Relaxed structures from a DFT study of Ta on W's site in free-standing monolayer 2H-WTe2

They can include metastable forms and reference structures, such as a clean host or a free molecule. Learned potentials proposed many of the starting structures, and made any amorphous part.

A slab (TaTe72W35, charge -1), relaxed in r2SCAN+rVV10:
108
Lattice="21.2283 0 0 -10.6142 18.3843 0 0 0 20" pbc="T T F"
Te 3.536 2.041 8.206
Te 7.078 2.044 8.203
Te 10.616 2.043 8.207
Te 14.154 2.04 8.206
Te 17.695 2.038 8.211
Te 0.001 2.074 8.18
Te -1.771 5.113 8.201
Te 1.773 5.115 8.2
Te 5.307 5.109 8.206
Te 8.846 5.11 8.205
Te 12.385 5.107 8.206
Te 15.924 5.106 8.207
Te -3.537 8.173 8.203
Te 0 8.172 8.207
Te 3.537 8.176 8.203
Te 7.075 8.175 8.206
Te 10.614 8.174 8.206
Te 14.154 8.171 8.205
Te -5.304 11.233 8.203
Te -1.768 11.234 8.203
Te 1.765 11.235 8.206
Te 5.3 11.234 8.206
Te 8.841 11.238 8.206
Te 12.383 11.237 8.205
Te -7.069 14.292 8.199
Te -3.534 14.297 8.204
Te -0.002 14.297 8.206
Te 3.532 14.296 8.207
Te 7.065 14.292 8.204
Te 10.612 14.305 8.211
Te -8.813 17.344 8.177
Te 8.813 17.344 8.181
Te -5.295 17.361 8.201
Te -1.765 17.361 8.201
Te 1.765 17.36 8.205
Te 5.295 17.359 8.205
W 7.088 -0.001 10
W -1.771 3.082 10.001
W 1.774 3.083 9.999
W 5.31 3.065 10
W 8.846 3.067 10.002
W 12.385 3.064 10.004
W 15.921 3.063 10.004
W -3.536 6.137 10.003
W 0.001 6.131 10.002
W 3.537 6.138 10.002
W 7.077 6.132 10.002
W 10.616 6.13 10.003
W 14.154 6.13 10.003
W -5.304 9.193 10.002
W -1.77 9.195 10.003
W 1.769 9.195 10.004
W 5.303 9.194 10.004
W 8.844 9.195 10.003
W 12.386 9.193 10.002
W -7.069 12.253 10.001
W -3.534 12.254 10.002
W -0.003 12.254 10.004
W 3.531 12.254 10.005
W 7.066 12.252 10.004
W 10.613 12.255 10.002
W -8.827 15.308 9.999
W -5.302 15.316 9.999
W -1.767 15.321 10.003
W 1.763 15.319 10.005
W 5.298 15.316 10.005
W 8.826 15.308 10.002
Ta -10.613 18.38 9.999
W -7.056 18.377 9.998
W -0.001 18.381 10.003
W 3.527 18.38 10.005
W 7.056 18.375 10.003
Te 3.535 2.04 11.79
Te 7.076 2.043 11.798
Te 10.614 2.043 11.799
Te 14.154 2.041 11.802
Te 17.697 2.038 11.794
Te 0.003 2.073 11.818
Te -1.77 5.113 11.802
Te 1.772 5.113 11.801
Te 5.306 5.107 11.797
Te 8.846 5.109 11.8
Te 12.385 5.108 11.8
Te 15.925 5.106 11.799
Te -3.538 8.173 11.802
Te -0.001 8.17 11.799
Te 3.537 8.173 11.803
Te 7.075 8.173 11.8
Te 10.615 8.174 11.799
Te 14.154 8.172 11.8
Te -5.305 11.234 11.8
Te -1.77 11.234 11.803
Te 1.764 11.234 11.804
Te 5.301 11.234 11.804
Te 8.843 11.238 11.801
Te 12.384 11.238 11.799
Te -7.069 14.293 11.801
Te -3.537 14.298 11.799
Te -0.004 14.297 11.802
Te 3.532 14.297 11.803
Te 7.068 14.293 11.804
Te 10.615 14.306 11.791
Te -8.812 17.345 11.82
Te 8.816 17.346 11.823
Te -5.297 17.362 11.797
Te -1.767 17.362 11.803
Te 1.764 17.361 11.804
Te 5.297 17.36 11.804

A slab (TaTe72W35, charge -1), relaxed in HSE06:
108
Lattice="21.1208 0 0 -10.5604 18.2912 0 0 0 20" pbc="T T F"
Te 3.515 2.028 8.211
Te 7.039 2.029 8.203
Te 10.56 2.031 8.2
Te 14.082 2.031 8.197
Te 17.607 2.03 8.206
Te 0.002 2.068 8.183
Te -1.762 5.089 8.198
Te 1.763 5.088 8.199
Te 5.278 5.078 8.203
Te 8.8 5.079 8.199
Te 12.321 5.08 8.198
Te 15.843 5.081 8.2
Te -3.519 8.133 8.197
Te 0 8.131 8.199
Te 3.52 8.131 8.195
Te 7.04 8.129 8.198
Te 10.561 8.13 8.199
Te 14.082 8.13 8.199
Te -5.277 11.177 8.199
Te -1.76 11.179 8.196
Te 1.759 11.178 8.194
Te 5.278 11.176 8.194
Te 8.802 11.179 8.198
Te 12.323 11.18 8.202
Te -7.033 14.22 8.201
Te -3.519 14.225 8.202
Te -0.001 14.225 8.196
Te 3.518 14.225 8.194
Te 7.036 14.22 8.195
Te 10.563 14.234 8.21
Te -8.767 17.256 8.183
Te -5.272 17.273 8.205
Te -1.759 17.272 8.197
Te 1.757 17.273 8.194
Te 5.272 17.273 8.196
Te 8.77 17.257 8.178
W 5.282 3.047 9.999
W 8.8 3.048 9.995
W 12.321 3.048 9.993
W 15.839 3.048 9.993
W -1.766 3.071 9.997
W 1.767 3.071 10
W -3.519 6.107 9.994
W 0 6.103 9.995
W 3.52 6.107 9.995
W 7.041 6.097 9.994
W 10.561 6.096 9.993
W 14.081 6.098 9.993
W -5.277 9.146 9.995
W -1.761 9.15 9.993
W 1.762 9.149 9.992
W 5.277 9.146 9.991
W 8.8 9.146 9.993
W 12.322 9.145 9.994
W -7.032 12.189 9.998
W -3.515 12.192 9.995
W 0 12.193 9.991
W 3.517 12.192 9.99
W 7.033 12.188 9.991
W 10.561 12.192 9.995
W -8.781 15.228 10.001
W -5.275 15.237 10
W -1.757 15.242 9.995
W 1.758 15.241 9.991
W 5.274 15.237 9.991
W 8.783 15.228 9.996
Ta -10.56 18.289 10.001
W -7.02 18.285 10.003
W -3.509 18.287 9.998
W 0 18.286 9.993
W 3.511 18.287 9.992
W 7.02 18.285 9.995
Te 3.517 2.031 11.791
Te 7.042 2.031 11.792
Te 10.562 2.03 11.787
Te 14.081 2.03 11.788
Te 17.604 2.03 11.785
Te -0.001 2.07 11.816
Te -1.763 5.091 11.794
Te 1.763 5.093 11.795
Te 5.279 5.082 11.789
Te 8.801 5.081 11.789
Te 12.321 5.08 11.788
Te 15.842 5.081 11.787
Te -3.518 8.133 11.791
Te 0.001 8.134 11.788
Te 3.52 8.135 11.79
Te 7.039 8.131 11.787
Te 10.56 8.13 11.787
Te 14.082 8.129 11.789
Te -5.275 11.175 11.792
Te -1.756 11.178 11.79
Te 1.76 11.179 11.787
Te 5.276 11.176 11.787
Te 8.798 11.178 11.788
Te 12.321 11.178 11.79
Te -7.032 14.217 11.798
Te -3.515 14.223 11.792
Te 0.002 14.224 11.788
Te 3.518 14.224 11.786
Te 7.031 14.218 11.79
Te 10.559 14.231 11.785
Te -8.768 17.255 11.822
Te -5.268 17.272 11.796
Te -1.754 17.271 11.794
Te 1.758 17.271 11.789
Te 5.269 17.271 11.789
Te 8.765 17.255 11.817

A slab (TaTe72W35, charge -2, net moment 1 μB), relaxed in r2SCAN+rVV10:
108
Lattice="21.2283 0 0 -10.6142 18.3843 0 0 0 20" pbc="T T F"
Te 3.534 2.042 8.207
Te 7.076 2.043 8.209
Te 10.615 2.043 8.209
Te 14.155 2.043 8.206
Te 17.698 2.041 8.211
Te 0.001 2.079 8.183
Te -1.77 5.117 8.202
Te 1.773 5.117 8.204
Te 5.306 5.109 8.208
Te 8.846 5.109 8.204
Te 12.385 5.109 8.207
Te 15.925 5.108 8.208
Te -3.536 8.176 8.204
Te 0.001 8.176 8.208
Te 3.539 8.176 8.202
Te 7.076 8.174 8.21
Te 10.615 8.173 8.206
Te 14.155 8.173 8.207
Te -5.303 11.235 8.203
Te -1.767 11.238 8.203
Te 1.769 11.238 8.207
Te 5.305 11.236 8.204
Te 8.845 11.239 8.206
Te 12.385 11.239 8.208
Te -7.069 14.295 8.201
Te -3.534 14.3 8.208
Te 0.001 14.3 8.206
Te 3.537 14.3 8.207
Te 7.071 14.295 8.204
Te 10.615 14.308 8.21
Te -8.815 17.348 8.183
Te 8.816 17.348 8.182
Te -5.298 17.363 8.202
Te -1.765 17.363 8.202
Te 1.767 17.363 8.205
Te 5.299 17.363 8.204
Ta -0.001 0.002 9.999
W -1.771 3.087 10
W 1.776 3.084 10
W 5.304 3.064 10
W 8.846 3.069 10
W 12.386 3.066 10.001
W 15.924 3.064 10
W -3.534 6.138 10
W 0 6.134 10
W 3.538 6.141 10
W 7.079 6.128 10
W 10.614 6.13 10
W 14.154 6.13 10
W -5.303 9.196 10
W -1.77 9.199 10
W 1.774 9.196 10.001
W 5.302 9.196 10.001
W 8.849 9.196 10
W 12.384 9.193 10
W -7.065 12.256 10
W -3.534 12.253 10
W -0.001 12.258 10.001
W 3.538 12.256 10.001
W 7.069 12.254 10.001
W 10.614 12.261 10
W -8.828 15.309 9.999
W -5.304 15.32 9.999
W -1.764 15.325 10
W 1.767 15.322 10.001
W 5.303 15.32 10.001
W 8.832 15.31 10
W -7.056 18.382 9.999
W -3.529 18.379 10
W -0.001 18.381 10.001
W 3.532 18.382 10.001
W 7.059 18.379 10
Te 3.533 2.041 11.792
Te 7.075 2.043 11.791
Te 10.615 2.044 11.792
Te 14.155 2.043 11.795
Te 17.698 2.041 11.789
Te 0.002 2.079 11.817
Te -1.77 5.117 11.799
Te 1.773 5.117 11.796
Te 5.306 5.108 11.792
Te 8.846 5.109 11.797
Te 12.385 5.109 11.794
Te 15.925 5.108 11.793
Te -3.536 8.176 11.796
Te 0.001 8.175 11.793
Te 3.539 8.176 11.799
Te 7.077 8.173 11.791
Te 10.616 8.173 11.795
Te 14.155 8.174 11.794
Te -5.303 11.236 11.797
Te -1.767 11.237 11.797
Te 1.769 11.237 11.795
Te 5.306 11.236 11.798
Te 8.846 11.239 11.794
Te 12.385 11.24 11.792
Te -7.069 14.295 11.798
Te -3.535 14.3 11.792
Te 0.001 14.3 11.796
Te 3.537 14.3 11.795
Te 7.071 14.295 11.797
Te 10.615 14.308 11.79
Te -8.815 17.348 11.816
Te 8.817 17.348 11.818
Te -5.299 17.363 11.796
Te -1.766 17.363 11.799
Te 1.767 17.364 11.797
Te 5.3 17.363 11.798

A slab (TaTe72W35, charge +1, net moment 2 μB), relaxed in HSE06:
108
Lattice="21.1208 0 0 -10.5604 18.2912 0 0 0 20" pbc="T T F"
Te -8.754 17.249 8.145
Te 3.524 2.026 8.202
Te 7.045 2.033 8.203
Te 10.559 2.033 8.193
Te 14.077 2.027 8.199
Te 17.604 2.031 8.236
Te 0.002 2.075 8.204
Te -1.765 5.11 8.16
Te 1.761 5.096 8.201
Te 5.28 5.083 8.206
Te 8.8 5.079 8.2
Te 12.321 5.08 8.214
Te 15.843 5.086 8.199
Te -3.525 8.132 8.215
Te 0.003 8.132 8.212
Te 3.523 8.134 8.195
Te 7.039 8.13 8.203
Te 10.561 8.129 8.2
Te 14.078 8.13 8.193
Te -5.275 11.176 8.198
Te -1.758 11.18 8.194
Te 1.756 11.18 8.202
Te 5.278 11.173 8.195
Te 8.799 11.177 8.206
Te 12.321 11.173 8.203
Te -7.036 14.216 8.206
Te -3.517 14.224 8.205
Te 0 14.223 8.194
Te 3.521 14.222 8.212
Te 7.029 14.218 8.2
Te 10.568 14.227 8.203
Te -5.269 17.276 8.206
Te -1.756 17.27 8.198
Te 1.756 17.277 8.215
Te 5.254 17.264 8.16
Te 8.766 17.253 8.204
W 7.058 0 10
W 10.547 0.012 10
W 5.281 3.045 10
W 8.809 3.047 10
W 12.317 3.031 10
W -1.759 3.144 10
W 1.791 3.076 10
W 15.817 3.062 10
W -3.502 6.081 10
W -0.025 6.083 10
W 3.518 6.112 10
W 7.045 6.098 10
W 10.551 6.102 10
W 14.092 6.108 10
W 5.276 9.148 10
W 8.802 9.141 10
W 12.325 9.138 10
W -1.758 9.16 10
W 1.774 9.151 10
W 15.821 9.15 10
W -7.033 12.178 10
W -3.512 12.187 10
W -0.008 12.198 10
W 3.523 12.18 10
W 7.026 12.189 10
W 10.564 12.196 10
W -8.792 15.248 10
W -5.278 15.241 10
W -1.75 15.238 10
W 1.749 15.233 10
W 8.792 15.203 10
W 5.281 15.271 10
W 6.959 18.243 10
Ta -10.499 18.257 10
W -7.04 18.282 10
W 3.544 18.283 10
Te 3.524 2.026 11.797
Te 7.045 2.033 11.797
Te 10.559 2.033 11.807
Te 14.077 2.027 11.801
Te 17.603 2.031 11.764
Te 0.002 2.075 11.796
Te -1.765 5.11 11.84
Te 1.761 5.096 11.799
Te 5.28 5.083 11.794
Te 8.8 5.079 11.8
Te 12.321 5.08 11.786
Te 15.842 5.086 11.801
Te -3.525 8.132 11.785
Te 0.003 8.132 11.788
Te 3.523 8.135 11.805
Te 7.039 8.13 11.797
Te 10.561 8.129 11.8
Te 14.078 8.13 11.807
Te -5.275 11.176 11.802
Te -1.758 11.18 11.806
Te 1.756 11.18 11.798
Te 5.278 11.173 11.805
Te 8.799 11.177 11.793
Te 12.321 11.173 11.797
Te -7.036 14.216 11.794
Te -3.517 14.224 11.795
Te 0 14.223 11.806
Te 3.521 14.222 11.788
Te 7.029 14.218 11.8
Te 10.568 14.227 11.797
Te -5.269 17.276 11.793
Te -1.756 17.27 11.802
Te 1.756 17.277 11.785
Te 5.254 17.264 11.84
Te 8.766 17.253 11.796
Te -8.754 17.249 11.855

A slab (TaTe72W35, charge +1), relaxed in rev-vdW-DF2:
108
Lattice="21.2486 0 0 -10.6243 18.4018 0 0 0 20" pbc="T T F"
Te 8.823 17.362 8.144
Te 3.532 2.039 8.21
Te 7.084 2.044 8.181
Te 10.628 2.044 8.181
Te 14.159 2.045 8.179
Te 17.702 2.045 8.177
Te 0 2.082 8.169
Te -1.774 5.121 8.19
Te 1.776 5.134 8.154
Te 5.312 5.114 8.18
Te 8.851 5.11 8.189
Te 12.394 5.114 8.181
Te 15.936 5.111 8.191
Te -3.544 8.187 8.174
Te 0 8.181 8.188
Te 3.541 8.18 8.19
Te 7.084 8.182 8.182
Te 10.625 8.177 8.181
Te 14.166 8.178 8.183
Te -5.306 11.24 8.174
Te -1.77 11.245 8.184
Te 5.308 11.244 8.183
Te 8.85 11.239 8.178
Te 12.394 11.246 8.191
Te 1.77 11.25 8.18
Te -7.075 14.304 8.186
Te -3.54 14.311 8.189
Te 0.004 14.31 8.18
Te 3.534 14.308 8.175
Te 7.08 14.305 8.195
Te 10.622 14.309 8.179
Te -8.822 17.36 8.171
Te -5.29 17.372 8.152
Te -1.77 17.379 8.189
Te 1.767 17.376 8.181
Te 5.306 17.381 8.197
W 10.627 0.002 10.001
W 14.149 0.007 10.001
W 17.719 0.009 10
W 1.758 3.136 9.999
W 5.322 3.074 10
W 8.858 3.057 10
W 12.396 3.073 10.001
W 15.93 3.053 10.001
W 19.457 3.071 10
W 0.02 6.128 10
W 3.534 6.122 10
W 7.076 6.142 10.001
W 10.625 6.135 10.001
W 14.162 6.134 10.001
W -3.544 6.158 10
W -5.311 9.202 10
W -1.778 9.2 10
W 1.769 9.214 10.001
W 5.315 9.202 10.001
W 8.858 9.199 10.001
W 12.394 9.197 10.001
W -7.063 12.257 10
W -3.545 12.261 10
W 0 12.268 10.001
W 3.539 12.27 10.002
W 7.083 12.252 10.001
W 10.607 12.269 10.001
W -1.759 15.328 10
W 1.772 15.332 10.001
W 5.29 15.32 10.001
W 8.862 15.34 10.001
W 12.394 15.311 10
W -5.311 15.356 9.999
W -7.027 18.357 9.999
W -3.555 18.399 10
Ta 10.598 18.39 9.999
Te 3.531 2.038 11.788
Te 7.084 2.043 11.818
Te 10.628 2.044 11.82
Te 14.159 2.045 11.823
Te 17.703 2.045 11.824
Te 0 2.081 11.83
Te -1.774 5.121 11.81
Te 1.775 5.134 11.846
Te 5.312 5.113 11.82
Te 8.851 5.11 11.812
Te 12.394 5.114 11.821
Te 15.937 5.111 11.811
Te -3.544 8.187 11.827
Te -0.001 8.181 11.813
Te 3.541 8.179 11.811
Te 7.084 8.181 11.82
Te 10.626 8.177 11.821
Te 14.166 8.178 11.818
Te -5.306 11.24 11.826
Te -1.771 11.245 11.817
Te 1.769 11.25 11.823
Te 5.308 11.244 11.82
Te 8.851 11.239 11.824
Te 12.394 11.247 11.81
Te -7.075 14.304 11.813
Te -3.541 14.311 11.811
Te 0.003 14.31 11.822
Te 3.534 14.308 11.828
Te 7.081 14.305 11.808
Te 10.623 14.31 11.821
Te -8.822 17.361 11.827
Te -5.29 17.372 11.846
Te -1.77 17.379 11.811
Te 1.767 17.376 11.821
Te 5.306 17.381 11.805
Te 8.825 17.362 11.856

A slab (TaTe72W35, net moment 1 μB), relaxed in rev-vdW-DF2:
108
Lattice="21.2486 0 0 -10.6243 18.4018 0 0 0 20" pbc="T T F"
Te 3.541 2.043 8.185
Te 7.086 2.044 8.182
Te 10.622 2.044 8.183
Te 14.165 2.043 8.183
Te 17.715 2.04 8.206
Te 0.001 2.08 8.167
Te -1.774 5.129 8.166
Te 1.773 5.122 8.186
Te 5.311 5.111 8.19
Te 8.854 5.113 8.183
Te 12.397 5.111 8.189
Te 15.938 5.113 8.183
Te -3.541 8.181 8.187
Te 0.001 8.181 8.188
Te 3.542 8.185 8.178
Te 7.082 8.179 8.185
Te 10.624 8.178 8.183
Te 14.165 8.181 8.183
Te -5.308 11.244 8.183
Te -1.77 11.248 8.181
Te 1.77 11.246 8.185
Te 5.307 11.242 8.178
Te 8.854 11.248 8.189
Te 12.397 11.244 8.182
Te -7.078 14.306 8.19
Te -3.536 14.309 8.18
Te -0.002 14.31 8.181
Te 3.54 14.311 8.188
Te 7.075 14.306 8.186
Te 10.626 14.314 8.185
Te -8.824 17.363 8.153
Te -5.305 17.379 8.19
Te -1.768 17.376 8.183
Te 1.769 17.378 8.188
Te 5.295 17.374 8.166
Te 8.823 17.362 8.167
W 3.545 -0.001 10
W 7.094 0.002 10
W 10.622 0 10
W -1.763 3.117 10
W 1.783 3.082 10
W 5.316 3.059 10
W 8.853 3.069 10
W 12.393 3.06 10
W 15.928 3.071 10
W -3.536 6.131 10
W -0.012 6.132 10
W 7.085 6.135 10
W 10.623 6.135 10
W 14.171 6.139 10
W 3.541 6.152 10
W -5.313 9.202 10
W -1.77 9.21 10
W 1.775 9.202 10
W 5.309 9.203 10
W 8.854 9.2 10
W 12.393 9.2 10
W -7.079 12.257 10
W -3.538 12.268 10
W -0.001 12.268 10
W 3.543 12.263 10
W 7.067 12.26 10
W 10.634 12.269 10
W -8.85 15.333 10
W -5.298 15.326 10
W -1.769 15.332 10
W 1.763 15.329 10
W 5.308 15.346 10
W 8.847 15.317 10
Ta -10.612 18.395 10
W 3.546 18.399 10
W 7.043 18.37 10
Te 3.541 2.043 11.815
Te 7.086 2.044 11.819
Te 10.622 2.044 11.817
Te 14.165 2.043 11.817
Te 17.715 2.04 11.794
Te 0.001 2.08 11.833
Te -1.774 5.129 11.834
Te 1.773 5.122 11.814
Te 5.311 5.111 11.811
Te 8.854 5.113 11.817
Te 12.397 5.111 11.811
Te 15.938 5.113 11.817
Te -3.541 8.181 11.813
Te 0 8.181 11.812
Te 3.543 8.185 11.822
Te 7.082 8.179 11.815
Te 10.624 8.178 11.817
Te 14.165 8.181 11.817
Te -5.308 11.244 11.817
Te -1.77 11.248 11.819
Te 1.77 11.246 11.815
Te 5.307 11.242 11.822
Te 8.854 11.248 11.811
Te 12.397 11.244 11.818
Te -7.078 14.306 11.811
Te -3.536 14.309 11.82
Te -0.002 14.31 11.819
Te 3.54 14.311 11.812
Te 7.076 14.306 11.814
Te 10.626 14.314 11.815
Te -8.824 17.363 11.847
Te -5.304 17.379 11.81
Te -1.768 17.376 11.818
Te 1.769 17.378 11.812
Te 5.295 17.374 11.834
Te 8.823 17.362 11.833

A slab (TaTe72W35, charge -1), relaxed in rev-vdW-DF2:
108
Lattice="21.2486 0 0 -10.6243 18.4018 0 0 0 20" pbc="T T F"
Te 3.54 2.042 8.19
Te 7.086 2.045 8.186
Te 10.627 2.044 8.19
Te 14.168 2.042 8.19
Te 17.712 2.039 8.195
Te 0.001 2.076 8.164
Te -1.772 5.118 8.185
Te 1.775 5.12 8.183
Te 5.312 5.114 8.189
Te 8.855 5.114 8.188
Te 12.398 5.112 8.189
Te 15.94 5.11 8.19
Te -3.54 8.181 8.186
Te 0 8.18 8.19
Te 3.541 8.183 8.187
Te 7.082 8.182 8.19
Te 10.625 8.181 8.19
Te 14.168 8.179 8.188
Te -5.308 11.243 8.186
Te -1.77 11.244 8.187
Te 1.767 11.245 8.189
Te 5.306 11.245 8.189
Te 8.85 11.248 8.189
Te 12.395 11.247 8.188
Te -7.075 14.305 8.182
Te -3.537 14.31 8.187
Te -0.001 14.31 8.189
Te 3.536 14.31 8.191
Te 7.073 14.305 8.187
Te 10.623 14.318 8.194
Te -8.821 17.361 8.16
Te -5.299 17.378 8.184
Te -1.766 17.378 8.185
Te 1.767 17.376 8.188
Te 5.3 17.376 8.188
Te 8.822 17.36 8.164
W 7.095 -0.002 10
W -1.772 3.085 10.001
W 1.777 3.086 9.999
W 5.316 3.067 10
W 8.855 3.069 10.002
W 12.398 3.067 10.004
W 15.937 3.065 10.004
W -3.539 6.142 10.003
W 0.002 6.136 10.002
W 3.541 6.144 10.002
W 7.085 6.137 10.002
W 10.626 6.135 10.003
W 14.168 6.135 10.003
W -5.309 9.201 10.002
W -1.771 9.204 10.003
W 1.771 9.203 10.004
W 5.309 9.202 10.004
W 8.853 9.203 10.003
W 12.398 9.202 10.002
W -7.076 12.264 10.001
W -3.537 12.265 10.002
W -0.003 12.266 10.004
W 3.535 12.265 10.005
W 7.073 12.263 10.004
W 10.623 12.266 10.002
W -8.835 15.323 9.999
W -5.306 15.33 10
W -1.768 15.335 10.003
W 1.766 15.333 10.005
W 5.303 15.33 10.005
W 8.835 15.322 10.002
Ta -10.622 18.397 9.999
W -7.062 18.395 9.998
W -0.001 18.399 10.003
W 3.531 18.397 10.005
W 7.063 18.392 10.003
Te 3.539 2.041 11.807
Te 7.084 2.045 11.815
Te 10.625 2.045 11.816
Te 14.168 2.043 11.818
Te 17.714 2.04 11.811
Te 0.003 2.075 11.835
Te -1.771 5.117 11.819
Te 1.775 5.117 11.818
Te 5.312 5.112 11.814
Te 8.855 5.113 11.817
Te 12.398 5.112 11.817
Te 15.94 5.111 11.816
Te -3.54 8.181 11.819
Te 0 8.178 11.816
Te 3.541 8.181 11.82
Te 7.082 8.181 11.817
Te 10.626 8.181 11.816
Te 14.168 8.179 11.817
Te -5.309 11.244 11.817
Te -1.771 11.244 11.82
Te 1.766 11.244 11.82
Te 5.307 11.244 11.82
Te 8.852 11.249 11.817
Te 12.396 11.248 11.815
Te -7.075 14.307 11.817
Te -3.54 14.311 11.816
Te -0.003 14.31 11.819
Te 3.536 14.31 11.82
Te 7.075 14.306 11.82
Te 10.625 14.319 11.808
Te -8.82 17.361 11.837
Te -5.301 17.378 11.814
Te -1.768 17.378 11.82
Te 1.766 17.377 11.821
Te 5.302 17.376 11.821
Te 8.825 17.362 11.84
